Relaxed crystal structures

NiCr2S4 (C2/m), relaxed in r2SCAN+rVV10:
{"group": "I2/m", "cell": {"a": 5.96, "b": 3.429, "c": 11.005, "beta": 90.8}, "sites": [["Ni", "2a", 0, 0, 0], ["Cr", "4i", 0.9872, 0, 0.263], ["S", "4i", 0.3415, 0, 0.3688], ["S", "4i", 0.324, 0, 0.8753]]}

KCrSCl2 (P4/mmm), relaxed in r2SCAN+rVV10:
{"group": "P4/mmm", "cell": {"a": 4.954, "c": 4.566}, "sites": [["K", "1d", 0.5, 0.5, 0.5], ["Cr", "1a", 0, 0, 0], ["S", "1b", 0, 0, 0.5], ["Cl", "2f", 0, 0.5, 0]]}

LiCrS2 (I41/amd), relaxed in r2SCAN+rVV10:
{"group": "I4_1/amd", "origin": 2, "cell": {"a": 4.893, "c": 10.291}, "sites": [["Li", "4a", 0, 0.75, 0.125], ["Cr", "4b", 0, 0.25, 0.375], ["S", "8e", 0, 0.25, 0.1433]]}

CrSCl (Imma), relaxed in r2SCAN+rVV10:
{"group": "Imma", "cell": {"a": 4.818, "b": 4.689, "c": 10.514}, "sites": [["Cr", "4e", 0, 0.25, 0.116], ["S", "4e", 0, 0.25, 0.8998], ["Cl", "4e", 0, 0.25, 0.3495]]}

MnCrS2 (C2/m), relaxed in r2SCAN+rVV10:
{"group": "C2/m", "cell": {"a": 6.535, "b": 3.453, "c": 5.998, "beta": 96.54}, "sites": [["Cr", "2a", 0, 0, 0], ["Mn", "2c", 0, 0, 0.5], ["S", "4i", 0.6553, 0, 0.2507]]}

MnCrSeS (Cm), relaxed in r2SCAN+rVV10:
{"group": "Cm", "cell": {"a": 6.825, "b": 3.535, "c": 6.096, "beta": 97.43}, "sites": [["Cr", "2a", 0, 0, 0], ["Mn", "2a", -0.0454, 0, 0.4794], ["S", "2a", 0.6165, 0, 0.261], ["Se", "2a", 0.3127, 0, 0.7555]]}

MnCrSBr2 (Cm), relaxed in r2SCAN+rVV10:
{"group": "Cm", "cell": {"a": 6.668, "b": 3.633, "c": 9.24, "beta": 93.25}, "sites": [["S", "2a", 0, 0, 0], ["Cr", "2a", 0.6293, 0, 0.1586], ["Br", "2a", 0.2759, 0, 0.3265], ["Mn", "2a", 0.301, 0, 0.8464], ["Br", "2a", 0.6204, 0, 0.6762]]}

FeCr2S4 (C2/m), relaxed in r2SCAN+rVV10:
{"group": "I2/m", "cell": {"a": 5.915, "b": 3.439, "c": 11.282, "beta": 90.96}, "sites": [["Fe", "2a", 0, 0, 0], ["Cr", "4i", 0.9804, 0, 0.258], ["S", "4i", 0.3406, 0, 0.363], ["S", "4i", 0.3317, 0, 0.8773]]}
